Relaxed structures from a DFT study of the aqueous cleavage of the Sn-O bond of Sn(OH)3-OSn(OH)3 (a cluster model of SnO2) by water; 4 further explicit waters, hydrolysis

They can include metastable forms and fragments. Learned potentials proposed many of the starting structures.

The reactants' complex (16 H, 12 O and 2 Sn atoms, singlet), relaxed in B3LYP-D4 in a continuum of water:
30
pbc="F F F"
O 0.608 -2.752 2.977
Sn 0.003 -1.217 1.802
O 1.796 -0.862 0.909
O -1.294 -2.433 0.846
O -0.739 0.209 0.377
Sn -0.709 0.359 -1.724
O 0.515 1.989 -1.711
O -0.71 -0.061 -3.704
O -2.511 1.273 -1.601
O -1.644 -1.629 -1.561
O 2.122 1.939 0.509
O -0.496 0.001 3.299
O 1.216 -0.74 -1.609
O -0.213 2.454 1.829
H 1.172 -2.438 3.7
H -1.337 -2.269 -2.225
H -1.177 -3.367 1.085
H -0.016 2.801 -1.674
H -0.082 0.517 -4.165
H 1.611 1.983 -0.339
H -0.69 1.112 0.781
H -1.532 -2.063 -0.644
H 0.698 2.437 1.437
H 2.13 0.98 0.718
H -0.526 0.929 2.99
H -2.854 1.45 -2.491
H 1.188 -1.627 -2.005
H 1.556 -0.85 -0.66
H 2.498 -1.455 1.225
H -0.582 3.328 1.631

The products' complex (16 H, 12 O and 2 Sn atoms, singlet), relaxed in B3LYP-D4 in a continuum of water:
30
pbc="F F F"
O 3.652 -1.094 -1.53
Sn 1.935 -0.094 -1.74
O 1.63 -0.363 0.394
O 2.221 0.277 -3.714
O 1.699 1.858 -1.317
Sn -1.95 -1.057 1.516
O -2.339 -1.944 3.298
O -0.232 -2.039 1.111
O -1.73 0.826 2.198
O -3.679 -1.758 0.815
O -0.904 2.361 -0.699
O 0.235 -1.171 -1.932
O -1.644 -0.152 -0.436
O 0.842 1.641 1.896
H 3.757 -1.405 -0.616
H -3.819 -1.464 -0.099
H 2.586 -0.5 -4.167
H -1.626 -1.778 3.935
H 0.01 -2.633 1.841
H 0.05 2.239 -0.946
H 1.958 2.401 -2.08
H 0.952 -1.068 0.652
H -0.114 1.403 2.026
H -1.323 2.745 -1.485
H -0.015 -1.25 -2.868
H -1.981 0.876 3.135
H -0.959 -0.606 -1.027
H -1.411 0.83 -0.473
H 1.37 0.457 0.926
H 0.827 2.465 1.386
